Relaxed structures from a DFT study of the rock-salt TiN(001) / Al-terminated θ-CuAl2(110) junction

They can include metastable forms and reference structures, such as a clean host or a free molecule. Learned potentials proposed many of the starting structures, and made any amorphous part.

The stack (Al54Cu32N60Ti60), relaxed in r2SCAN under constraints:
206
Lattice="8.4105 0 0 -4.3149 12.4412 0 0 0 34" pbc="T T F"
N 0 0 6.5
Ti 2.103 0 6.5
N 4.205 0 6.5
Ti 6.308 0 6.5
Ti -0.018 2.074 6.5
N 2.084 2.074 6.5
Ti 4.187 2.074 6.5
N 6.29 2.074 6.5
N -0.037 4.147 6.5
Ti 2.066 4.147 6.5
N 4.169 4.147 6.5
Ti 6.271 4.147 6.5
N -2.157 6.221 6.5
Ti -0.055 6.221 6.5
N 2.048 6.221 6.5
Ti 4.15 6.221 6.5
Ti -2.176 8.294 6.5
N -0.073 8.294 6.5
Ti 2.03 8.294 6.5
N 4.132 8.294 6.5
N -2.194 10.368 6.5
Ti -0.091 10.368 6.5
N 2.011 10.368 6.5
Ti 4.114 10.368 6.5
Ti 0 0 8.629
N 2.103 0 8.629
Ti 4.205 0 8.629
N 6.308 0 8.629
N -0.018 2.074 8.629
Ti 2.084 2.074 8.629
N 4.187 2.074 8.629
Ti 6.29 2.074 8.629
Ti -0.037 4.147 8.629
N 2.066 4.147 8.629
Ti 4.169 4.147 8.629
N 6.271 4.147 8.629
Ti -2.157 6.221 8.629
N -0.055 6.221 8.629
Ti 2.048 6.221 8.629
N 4.15 6.221 8.629
N -2.176 8.294 8.629
Ti -0.073 8.294 8.629
N 2.03 8.294 8.629
Ti 4.132 8.294 8.629
Ti -2.194 10.368 8.629
N -0.091 10.368 8.629
Ti 2.011 10.368 8.629
N 4.114 10.368 8.629
Ti 2.101 0.001 10.774
N 4.204 -0.001 10.761
Ti 6.309 0.002 10.766
Ti -0.016 2.071 10.771
N 2.084 2.072 10.76
Ti 4.184 2.071 10.77
N 6.29 2.073 10.756
N -0.035 4.148 10.756
Ti 2.066 4.145 10.774
N 4.168 4.147 10.756
Ti 6.272 4.147 10.769
N -2.157 6.222 10.755
Ti -0.054 6.224 10.765
N 2.048 6.223 10.75
Ti 4.151 6.223 10.765
Ti -2.176 8.294 10.769
N -0.072 8.296 10.761
Ti 2.031 8.296 10.767
N 4.131 8.296 10.764
N -2.195 10.368 10.756
Ti -0.091 10.368 10.77
N 2.012 10.368 10.755
Ti 4.114 10.368 10.77
N -4.314 12.44 10.765
N -0.016 2.073 12.873
Ti 2.084 2.063 12.915
N 4.184 2.072 12.871
Ti 6.29 2.068 12.896
N 2.067 4.147 12.865
N 6.272 4.148 12.86
Ti -0.032 4.15 12.9
Ti 4.165 4.15 12.901
Ti -2.158 6.226 12.892
N -0.052 6.225 12.876
Ti 2.05 6.233 12.871
N 4.15 6.224 12.877
N -2.174 8.295 12.873
Ti -0.068 8.299 12.911
N 2.031 8.301 12.895
Ti 4.13 8.299 12.915
Ti -2.197 10.363 12.878
N -0.09 10.367 12.897
Ti 2.015 10.371 12.872
N 4.113 10.367 12.905
Ti -4.307 12.435 12.919
N -2.213 12.435 12.891
Ti -0.121 12.435 12.914
N 1.991 12.439 12.869
Ti 6.305 0.018 14.915
Ti -0.037 2.058 14.918
Ti 4.201 2.051 14.912
Ti 2.065 4.187 14.907
Ti 6.274 4.152 14.883
Ti -0.016 6.245 14.926
Ti 4.119 6.242 14.931
Ti -2.175 8.276 14.916
N 4.16 4.149 15.029
N -0.027 4.153 15.03
N 2.05 6.231 15.014
Ti 2.033 8.317 14.97
N -2.195 10.345 15.004
Ti -0.084 10.364 14.954
N 2.012 10.379 14.993
Ti 4.106 10.362 14.982
Ti -2.215 12.377 14.962
N 2.084 2.069 15.072
N 6.287 2.091 15.082
N 6.255 6.208 15.071
N -0.062 8.302 15.101
N 4.127 8.297 15.127
N -4.309 12.436 15.123
N -0.121 12.431 15.095
Al 4.229 4.134 16.924
Al -0.096 4.173 16.927
Cu 1.985 10.758 16.941
Al 2.06 1.952 16.98
Cu 2.082 6.411 17.023
Cu -2.173 9.975 16.954
Al 4.333 0.014 17.109
Al 8.291 0.039 17.144
Al 6.269 2.033 17.096
Al -2.133 6.29 17.067
Al -0.147 8.243 17.116
Al 4.171 8.2 17.152
Cu 2.066 4.128 18.214
Cu -2.183 12.072 18.206
Cu 4.137 2.23 18.28
Cu -0.048 2.29 18.285
Cu -0.048 6.035 18.31
Cu 4.244 5.964 18.325
Cu 1.99 8.746 18.272
Cu 4.118 10.349 18.28
Cu -0.106 10.353 18.327
Al 6.271 4.194 18.908
Al -2.231 9.096 19.175
Al 2.028 11.492 19.225
Al 2.101 6.578 19.453
Al 2.042 1.705 19.59
Al 3.611 4.147 20.26
Al 0.521 4.165 20.266
Al 5.029 1.472 20.385
Al -0.903 6.77 20.413
Al 0.611 9.092 20.385
Al 3.429 9.1 20.394
Al -3.627 11.598 20.382
Al -0.827 11.599 20.368
Al 7.75 1.451 20.508
Al 4.764 6.798 20.543
Al 6.256 4.118 21.626
Al -2.22 9.085 21.84
Al 2.022 11.595 21.875
Al 2.05 6.62 22.019
Al 2.061 1.623 22.107
Cu 4.199 0.366 22.489
Cu 6.282 1.673 22.512
Cu -0.058 2.95 22.502
Cu 2.055 4.125 22.457
Cu 4.163 5.298 22.518
Cu -2.169 6.57 22.52
Cu -0.083 7.879 22.5
Cu 2.009 9.13 22.528
Cu -2.209 11.543 22.51
Cu 4.107 10.34 22.565
Al -0.014 0.389 23.258
Al 4.169 2.877 23.258
Al -0.058 5.365 23.258
Al 4.125 7.854 23.258
Al -0.102 10.342 23.258
Al 5.641 0.335 24.613
Al 2.742 0.443 24.613
Al 1.414 2.823 24.613
Al 6.925 2.931 24.613
Al 5.597 5.311 24.613
Al 2.698 5.42 24.613
Al 1.37 7.799 24.613
Al -1.529 7.908 24.613
Al -2.857 10.287 24.613
Al 2.654 10.396 24.613
Al -0.014 0.389 25.968
Al 4.169 2.877 25.968
Al -0.058 5.365 25.968
Al 4.125 7.854 25.968
Al -0.102 10.342 25.968
Cu 4.191 0.389 26.704
Cu 6.283 1.633 26.715
Cu -0.036 2.877 26.704
Cu 2.056 4.121 26.715
Cu 4.147 5.365 26.704
Cu -2.172 6.609 26.715
Cu -0.08 7.854 26.704
Cu 2.012 9.098 26.715
Cu 4.104 10.342 26.704
Cu -2.215 11.586 26.715
Al 2.078 1.633 27.452
Al 6.261 4.121 27.452
Al 2.034 6.609 27.452
Al -2.193 9.098 27.452
Al 1.99 11.586 27.452

The stack (Al52Cu31N60Ti60), relaxed in r2SCAN under constraints:
203
Lattice="8.4105 0 0 -4.3149 12.4412 0 0 0 34" pbc="T T F"
N 0 0 6.5
Ti 2.103 0 6.5
N 4.205 0 6.5
Ti 6.308 0 6.5
Ti -0.018 2.074 6.5
N 2.084 2.074 6.5
Ti 4.187 2.074 6.5
N 6.29 2.074 6.5
N -0.037 4.147 6.5
Ti 2.066 4.147 6.5
N 4.169 4.147 6.5
Ti 6.271 4.147 6.5
N -2.157 6.221 6.5
Ti -0.055 6.221 6.5
N 2.048 6.221 6.5
Ti 4.15 6.221 6.5
Ti -2.176 8.294 6.5
N -0.073 8.294 6.5
Ti 2.03 8.294 6.5
N 4.132 8.294 6.5
N -2.194 10.368 6.5
Ti -0.091 10.368 6.5
N 2.011 10.368 6.5
Ti 4.114 10.368 6.5
Ti 0 0 8.629
N 2.103 0 8.629
Ti 4.205 0 8.629
N 6.308 0 8.629
N -0.018 2.074 8.629
Ti 2.084 2.074 8.629
N 4.187 2.074 8.629
Ti 6.29 2.074 8.629
Ti -0.037 4.147 8.629
N 2.066 4.147 8.629
Ti 4.169 4.147 8.629
N 6.271 4.147 8.629
Ti -2.157 6.221 8.629
N -0.055 6.221 8.629
Ti 2.048 6.221 8.629
N 4.15 6.221 8.629
N -2.176 8.294 8.629
Ti -0.073 8.294 8.629
N 2.03 8.294 8.629
Ti 4.132 8.294 8.629
Ti -2.194 10.368 8.629
N -0.091 10.368 8.629
Ti 2.011 10.368 8.629
N 4.114 10.368 8.629
N 4.206 0.001 10.74
N -0.036 4.147 10.745
N 2.011 10.369 10.741
N 0.001 0 10.765
Ti 2.098 0.003 10.769
Ti 6.312 0.003 10.772
Ti -0.022 2.072 10.772
N 2.085 2.074 10.758
Ti 4.192 2.078 10.772
N 6.29 2.076 10.762
Ti 2.071 4.145 10.771
N 4.169 4.148 10.77
Ti 6.268 4.149 10.779
N -2.158 6.22 10.766
Ti -0.059 6.22 10.767
N 2.048 6.22 10.756
Ti 4.155 6.216 10.775
Ti -2.175 8.291 10.772
N -0.073 8.293 10.755
Ti 2.028 8.293 10.768
N 4.131 8.293 10.761
N -2.195 10.367 10.753
Ti -0.088 10.367 10.754
Ti 4.11 10.37 10.764
Ti 0.016 0.003 12.925
N 6.311 0.004 12.887
N -0.017 2.075 12.877
Ti 2.089 2.072 12.904
N 4.189 2.069 12.874
Ti 6.289 2.073 12.907
N 2.069 4.149 12.896
Ti 4.158 4.142 12.937
N 6.27 4.145 12.905
Ti -0.022 4.154 12.871
N -0.055 6.227 12.891
Ti 2.059 6.227 12.882
N 4.148 6.219 12.906
Ti 6.239 6.22 12.92
N -2.177 8.29 12.863
Ti -0.075 8.297 12.896
N 2.027 8.299 12.88
Ti 4.13 8.297 12.915
Ti -2.205 10.363 12.877
N -0.092 10.364 12.887
Ti 2.019 10.374 12.855
N 4.112 10.372 12.901
N -2.214 12.439 12.889
Ti -0.124 12.432 12.863
Ti 4.233 1.998 14.932
Ti -0.054 2.142 14.939
Ti 6.338 4.153 14.946
Ti -2.152 8.29 14.898
Ti 2 8.37 14.935
Ti 1.945 12.402 14.929
N 2.089 2.064 14.991
N -0.037 4.162 15
Ti 2 4.187 14.973
Ti -0.035 6.182 14.971
N 2.048 6.239 14.978
Ti 4.118 6.202 14.99
N -2.199 10.354 14.961
Ti -0.049 10.402 14.98
N 2.01 10.39 14.983
Ti 4.06 10.383 14.991
Ti -2.149 12.376 14.958
N -0.105 12.42 14.991
N 0.002 0.02 15.103
N 6.292 2.067 15.102
N 4.174 4.121 15.111
N 6.244 6.212 15.103
N -0.073 8.301 15.057
N 4.123 8.298 15.07
Al 2.109 2.044 16.881
Cu 2.01 6.611 16.896
Cu -2.195 9.992 16.871
Al -0.009 0.309 17.072
Al 4.195 3.783 17.078
Al -2.168 6.525 17.089
Al -0.098 8.283 17.133
Al 4.121 8.287 17.106
Al 6.282 2.011 17.19
Cu 4.183 1.018 17.941
Cu 0.025 2.927 17.953
Cu -0.062 5.837 18.05
Cu 1.995 9.275 17.956
Cu -0.144 10.635 18.048
Cu 2.053 4.361 18.051
Cu 4.133 5.953 18.097
Cu 4.129 10.578 18.088
Cu -2.203 12.175 18.072
Al 1.93 11.884 18.522
Al 6.365 4.362 18.656
Al -2.196 9.516 19.147
Al 2 6.966 19.172
Al 2.124 2.042 19.382
Al 7.677 1.924 20.129
Al 4.932 2.074 20.109
Al 0.562 4.479 20.079
Al 3.562 4.49 20.1
Al -0.847 7.087 20.074
Al 0.625 9.445 20.114
Al -3.679 11.988 20.126
Al -0.709 11.984 20.092
Al 4.8 7.089 20.19
Al 3.429 9.397 20.15
Al 2.035 11.998 21.317
Al 6.236 4.457 21.387
Al 2.071 7.007 21.736
Al -2.204 9.439 21.739
Al 2.086 1.998 21.881
Cu 4.238 0.721 22.218
Cu 6.294 1.999 22.23
Cu -0.061 3.291 22.218
Cu 2.045 4.514 22.219
Cu -2.147 6.918 22.226
Cu -0.066 8.22 22.239
Cu 2.009 9.535 22.231
Cu -2.186 11.928 22.229
Cu 4.173 5.69 22.266
Cu 4.092 10.75 22.261
Al -0.004 0.758 22.981
Al 4.179 3.246 22.981
Al -0.048 5.734 22.981
Al 4.136 8.222 22.981
Al -0.092 10.711 22.981
Al 5.651 0.703 24.336
Al 2.752 0.812 24.336
Al 1.424 3.192 24.336
Al 6.935 3.3 24.336
Al 5.607 5.68 24.336
Al 2.708 5.788 24.336
Al 1.38 8.168 24.336
Al -1.519 8.277 24.336
Al -2.847 10.656 24.336
Al 2.664 10.765 24.336
Al -0.004 0.758 25.691
Al 4.179 3.246 25.691
Al -0.048 5.734 25.691
Al 4.136 8.222 25.691
Al -0.092 10.711 25.691
Cu 4.201 0.758 26.427
Cu 6.293 2.002 26.438
Cu -0.026 3.246 26.427
Cu 2.066 4.49 26.438
Cu 4.157 5.734 26.427
Cu -2.161 6.978 26.438
Cu -0.07 8.222 26.427
Cu 2.022 9.466 26.438
Cu 4.114 10.711 26.427
Cu -2.205 11.955 26.438
Al 2.088 2.002 27.175
Al 6.271 4.49 27.175
Al 2.044 6.978 27.175
Al -2.183 9.467 27.175
Al 2 11.955 27.175

The stack (Al52Cu31N60Ti60), relaxed in r2SCAN under constraints:
203
Lattice="8.4105 0 0 -4.3149 12.4412 0 0 0 34" pbc="T T F"
N 0 0 6.5
Ti 2.103 0 6.5
N 4.205 0 6.5
Ti 6.308 0 6.5
Ti -0.018 2.074 6.5
N 2.084 2.074 6.5
Ti 4.187 2.074 6.5
N 6.29 2.074 6.5
N -0.037 4.147 6.5
Ti 2.066 4.147 6.5
N 4.169 4.147 6.5
Ti 6.271 4.147 6.5
N -2.157 6.221 6.5
Ti -0.055 6.221 6.5
N 2.048 6.221 6.5
Ti 4.15 6.221 6.5
Ti -2.176 8.294 6.5
N -0.073 8.294 6.5
Ti 2.03 8.294 6.5
N 4.132 8.294 6.5
N -2.194 10.368 6.5
Ti -0.091 10.368 6.5
N 2.011 10.368 6.5
Ti 4.114 10.368 6.5
Ti 0 0 8.629
N 2.103 0 8.629
Ti 4.205 0 8.629
N 6.308 0 8.629
N -0.018 2.074 8.629
Ti 2.084 2.074 8.629
N 4.187 2.074 8.629
Ti 6.29 2.074 8.629
Ti -0.037 4.147 8.629
N 2.066 4.147 8.629
Ti 4.169 4.147 8.629
N 6.271 4.147 8.629
Ti -2.157 6.221 8.629
N -0.055 6.221 8.629
Ti 2.048 6.221 8.629
N 4.15 6.221 8.629
N -2.176 8.294 8.629
Ti -0.073 8.294 8.629
N 2.03 8.294 8.629
Ti 4.132 8.294 8.629
Ti -2.194 10.368 8.629
N -0.091 10.368 8.629
Ti 2.011 10.368 8.629
N 4.114 10.368 8.629
N 4.204 -0.001 10.734
N -0.037 4.147 10.745
N 4.169 4.149 10.743
N -2.194 10.365 10.746
N 0.001 0 10.761
Ti 2.099 0.001 10.763
Ti 6.312 -0.001 10.763
Ti -0.019 2.074 10.769
N 2.083 2.074 10.755
Ti 4.188 2.077 10.761
N 6.29 2.074 10.758
Ti 2.067 4.146 10.757
Ti 6.271 4.148 10.773
N -2.157 6.22 10.766
Ti -0.062 6.222 10.772
N 2.049 6.221 10.756
Ti 4.159 6.223 10.769
Ti -2.175 8.29 10.78
N -0.073 8.291 10.766
Ti 2.029 8.295 10.776
N 4.133 8.293 10.769
Ti -0.091 10.361 10.766
N 2.012 10.366 10.76
Ti 4.114 10.366 10.777
Ti -0.114 12.439 12.846
Ti 0.001 0.001 12.915
N 2.1 0 12.869
N 6.308 0.006 12.856
N -0.017 2.074 12.884
Ti 2.08 2.074 12.902
N 4.185 2.075 12.87
Ti 6.293 2.081 12.905
Ti -0.022 4.149 12.871
N 2.067 4.143 12.897
Ti 4.154 4.148 12.865
N 6.271 4.15 12.897
N -0.056 6.221 12.893
Ti 2.05 6.213 12.881
N 4.154 6.221 12.893
Ti 6.253 6.217 12.916
N -2.174 8.284 12.902
Ti -0.062 8.287 12.924
N 2.031 8.292 12.884
Ti 4.125 8.291 12.929
Ti -2.2 10.361 12.87
N -0.09 10.363 12.884
Ti 2.017 10.374 12.91
N 4.113 10.367 12.898
N 4.202 0.003 14.948
Ti 6.236 0.044 14.885
Ti 4.212 2.089 14.935
Ti 6.257 4.138 14.94
Ti 2.022 8.292 14.934
Ti -0.18 10.404 14.949
Ti -2.155 12.371 14.927
Ti -0.042 2.144 14.955
N 2.089 2.057 15.004
N -0.036 4.145 14.989
N 4.168 4.134 14.977
Ti 2.081 4.167 14.998
Ti -0.058 6.139 14.97
Ti 4.159 6.146 14.972
N 2.05 6.217 14.965
Ti -2.164 8.326 14.956
N -2.189 10.355 15.023
N 2.01 10.384 15.003
Ti 4.213 10.372 14.97
N -0.001 0.014 15.065
N 6.283 2.083 15.123
N 6.256 6.207 15.107
N -0.065 8.293 15.11
N 4.13 8.285 15.123
Al 2.17 1.891 16.884
Cu 2.044 6.411 16.902
Al 1.972 10.618 16.851
Al -0.02 0.138 17.063
Al 4.082 8.038 17.124
Al -0.024 8.065 17.118
Al 6.247 1.819 17.186
Al -2.158 6.411 17.161
Cu 4.296 0.394 17.873
Cu 0.013 2.62 17.974
Cu 4.172 2.836 18.029
Cu 2.039 4.102 18.042
Cu -0.036 5.522 17.98
Cu 4.151 5.495 17.972
Cu -2.225 11.782 17.999
Cu -0.047 10.33 18.12
Cu 4.054 10.341 18.078
Cu 2.027 8.71 18.2
Al -2.195 9.123 18.541
Al 6.314 4.127 18.603
Al 2.011 11.799 19.11
Al 2.054 6.451 19.229
Al 2.075 1.647 19.35
Al 4.933 1.624 20.124
Al 0.518 4.112 20.062
Al 3.559 4.132 20.091
Al 4.861 6.638 20.122
Al -0.822 6.688 20.057
Al -3.662 11.614 20.133
Al -0.795 11.598 20.101
Al 7.716 1.558 20.156
Al 3.511 8.969 20.178
Al 0.625 9.104 20.198
Al 6.288 4.094 21.342
Al -2.196 8.997 21.36
Al 2.042 11.538 21.695
Al 2.075 6.583 21.776
Al 2.093 1.574 21.855
Cu 4.228 0.333 22.227
Cu 6.302 1.631 22.234
Cu -0.038 2.888 22.233
Cu 2.075 4.083 22.209
Cu 4.203 5.269 22.243
Cu -2.141 6.544 22.217
Cu -0.08 7.832 22.221
Cu -2.167 11.474 22.205
Cu 2.046 9.072 22.272
Cu 4.162 10.28 22.253
Al 0.016 0.342 22.972
Al 4.2 2.83 22.972
Al -0.028 5.318 22.972
Al 4.156 7.806 22.972
Al -0.071 10.295 22.972
Al 5.671 0.287 24.327
Al 2.772 0.396 24.327
Al 1.444 2.776 24.327
Al 6.955 2.884 24.327
Al 5.627 5.264 24.327
Al 2.728 5.372 24.327
Al 1.4 7.752 24.327
Al -1.499 7.861 24.327
Al -2.827 10.24 24.327
Al 2.684 10.349 24.327
Al 0.016 0.342 25.682
Al 4.2 2.83 25.682
Al -0.028 5.318 25.682
Al 4.156 7.806 25.682
Al -0.071 10.295 25.682
Cu 4.222 0.342 26.419
Cu 6.313 1.586 26.43
Cu -0.006 2.83 26.419
Cu 2.086 4.074 26.43
Cu 4.178 5.318 26.419
Cu -2.141 6.562 26.43
Cu -0.05 7.806 26.419
Cu 2.042 9.05 26.43
Cu 4.134 10.295 26.419
Cu -2.185 11.539 26.43
Al 2.108 1.586 27.166
Al 6.291 4.074 27.166
Al 2.064 6.562 27.166
Al -2.163 9.05 27.166
Al 2.02 11.539 27.166

The stack (Al54Cu32N60Ti60), relaxed in r2SCAN under constraints:
206
Lattice="8.4105 0 0 -4.3149 12.4412 0 0 0 34" pbc="T T F"
N 0 0 6.5
Ti 2.103 0 6.5
N 4.205 0 6.5
Ti 6.308 0 6.5
Ti -0.018 2.074 6.5
N 2.084 2.074 6.5
Ti 4.187 2.074 6.5
N 6.29 2.074 6.5
N -0.037 4.147 6.5
Ti 2.066 4.147 6.5
N 4.169 4.147 6.5
Ti 6.271 4.147 6.5
N -2.157 6.221 6.5
Ti -0.055 6.221 6.5
N 2.048 6.221 6.5
Ti 4.15 6.221 6.5
Ti -2.176 8.294 6.5
N -0.073 8.294 6.5
Ti 2.03 8.294 6.5
N 4.132 8.294 6.5
N -2.194 10.368 6.5
Ti -0.091 10.368 6.5
N 2.011 10.368 6.5
Ti 4.114 10.368 6.5
Ti 0 0 8.629
N 2.103 0 8.629
Ti 4.205 0 8.629
N 6.308 0 8.629
N -0.018 2.074 8.629
Ti 2.084 2.074 8.629
N 4.187 2.074 8.629
Ti 6.29 2.074 8.629
Ti -0.037 4.147 8.629
N 2.066 4.147 8.629
Ti 4.169 4.147 8.629
N 6.271 4.147 8.629
Ti -2.157 6.221 8.629
N -0.055 6.221 8.629
Ti 2.048 6.221 8.629
N 4.15 6.221 8.629
N -2.176 8.294 8.629
Ti -0.073 8.294 8.629
N 2.03 8.294 8.629
Ti 4.132 8.294 8.629
Ti -2.194 10.368 8.629
N -0.091 10.368 8.629
Ti 2.011 10.368 8.629
N 4.114 10.368 8.629
N 2.084 2.074 10.733
N -0.036 4.15 10.744
Ti -0.021 2.07 10.754
Ti 4.188 2.072 10.768
N 6.288 2.074 10.753
N 4.169 4.149 10.759
Ti 2.072 4.154 10.761
Ti 6.266 4.15 10.767
N -2.157 6.223 10.768
Ti -0.055 6.227 10.769
N 2.049 6.223 10.765
Ti 4.151 6.22 10.772
Ti -2.173 8.294 10.783
N -0.073 8.295 10.771
Ti 2.028 8.294 10.784
N 4.134 8.294 10.759
N -2.193 10.365 10.767
Ti -0.093 10.365 10.777
N 2.011 10.366 10.764
Ti 4.116 10.369 10.771
N -4.315 12.439 10.754
Ti -2.21 12.436 10.761
N -0.11 12.439 10.759
Ti 1.99 12.438 10.767
N -0.021 2.073 12.85
Ti 2.098 2.074 12.84
N 4.185 2.076 12.867
Ti 6.272 2.071 12.893
Ti -0.041 4.147 12.852
N 2.068 4.149 12.876
N 6.27 4.149 12.869
Ti 4.175 4.156 12.908
Ti -2.155 6.226 12.929
N -0.052 6.219 12.88
Ti 2.052 6.22 12.921
N 4.152 6.225 12.892
N -2.173 8.297 12.905
Ti -0.073 8.286 12.932
N 2.032 8.292 12.896
Ti 4.138 8.299 12.884
Ti -2.178 10.368 12.923
N -0.092 10.362 12.889
Ti 1.994 10.363 12.92
N 4.114 10.368 12.872
N -2.211 12.44 12.871
Ti -0.107 12.437 12.916
N 1.991 12.438 12.869
Ti 4.09 12.436 12.89
Ti 6.339 0.001 14.914
Ti 2.064 0.058 14.938
Ti 0.057 2.055 14.865
Ti 4.099 2.085 14.913
Ti 2.037 4.095 14.935
Ti 6.304 4.147 14.911
Ti -0.036 6.16 14.933
Ti 2.085 8.285 14.942
Ti 4.138 10.401 14.913
N 2.08 2.077 14.97
N 6.269 2.07 15.011
N -0.033 4.121 14.966
Ti 4.147 6.267 14.962
Ti -2.221 8.296 14.975
N 4.138 8.315 15.025
Ti -0.116 10.345 14.953
N -0.007 0.023 15.105
N 4.209 0.006 15.059
N 4.175 4.149 15.062
N -2.149 6.21 15.146
N 2.051 6.202 15.13
N -0.065 8.279 15.087
N -2.187 10.387 15.131
N 1.999 10.37 15.085
Al 6.367 2.085 16.915
Cu -0.085 3.716 16.883
Al 4.182 4.277 16.978
Al -0.042 8.036 16.986
Cu 4.12 8.752 16.976
Al -0.168 12.404 16.965
Al 2.142 10.404 17.059
Al 2.041 6.072 17.152
Al -2.086 6.179 17.162
Al -2.273 10.589 17.165
Al 4.065 12.396 17.162
Cu 2.065 0.739 18.117
Cu 4.233 2.134 18.212
Cu 2.072 3.693 18.189
Cu -0.031 10.118 18.222
Cu 6.193 0.135 18.254
Cu 6.284 3.97 18.325
Cu 4.165 6.709 18.256
Cu 2.032 8.324 18.311
Cu -2.163 8.419 18.262
Cu 0.005 5.442 18.402
Al 0.042 2.206 18.829
Al 4.156 9.743 19.161
Al 4.145 4.598 19.554
Al -0.127 7.528 19.556
Al -0.269 12.257 19.563
Al 5.806 2.223 20.238
Al 2.677 2.219 20.263
Al -2.93 12.114 20.347
Al 1.345 4.76 20.398
Al 2.803 7.157 20.39
Al 5.56 7.235 20.42
Al -1.544 9.82 20.392
Al 1.398 9.755 20.352
Al 2.795 12.127 20.436
Al -1.455 4.963 20.501
Al 0 2.221 21.585
Al 4.178 9.698 21.827
Al 4.236 4.73 22.085
Al -0.047 7.181 22.086
Al -0.068 12.173 22.089
Cu 4.23 2.231 22.441
Cu 2.11 1.045 22.474
Cu 6.343 3.411 22.503
Cu 0.004 4.656 22.513
Cu 2.09 5.961 22.489
Cu 4.175 7.242 22.53
Cu -0.045 9.677 22.5
Cu 2.061 10.903 22.504
Cu 4.151 12.206 22.5
Cu -2.154 8.486 22.572
Al 6.341 0.985 23.262
Al 2.114 3.473 23.262
Al 6.297 5.961 23.262
Al 2.07 8.45 23.262
Al -2.157 10.938 23.262
Al 3.585 0.931 24.617
Al 0.686 1.039 24.617
Al -0.642 3.419 24.617
Al 4.869 3.528 24.617
Al 3.541 5.907 24.617
Al 0.642 6.016 24.617
Al -0.686 8.395 24.617
Al 4.825 8.504 24.617
Al 3.498 10.884 24.617
Al 0.598 10.992 24.617
Al 6.341 0.985 25.972
Al 2.114 3.473 25.972
Al 6.297 5.961 25.972
Al 2.07 8.45 25.972
Al -2.157 10.938 25.972
Cu 2.136 0.985 26.708
Cu 4.227 2.229 26.719
Cu 6.319 3.473 26.708
Cu 0 4.717 26.719
Cu 2.092 5.961 26.708
Cu 4.183 7.206 26.719
Cu -2.135 8.45 26.708
Cu -0.044 9.694 26.719
Cu 2.048 10.938 26.708
Cu 4.14 12.182 26.719
Al 0.022 2.229 27.456
Al 4.205 4.717 27.456
Al -0.022 7.206 27.456
Al 4.162 9.694 27.456
Al -0.066 12.182 27.456
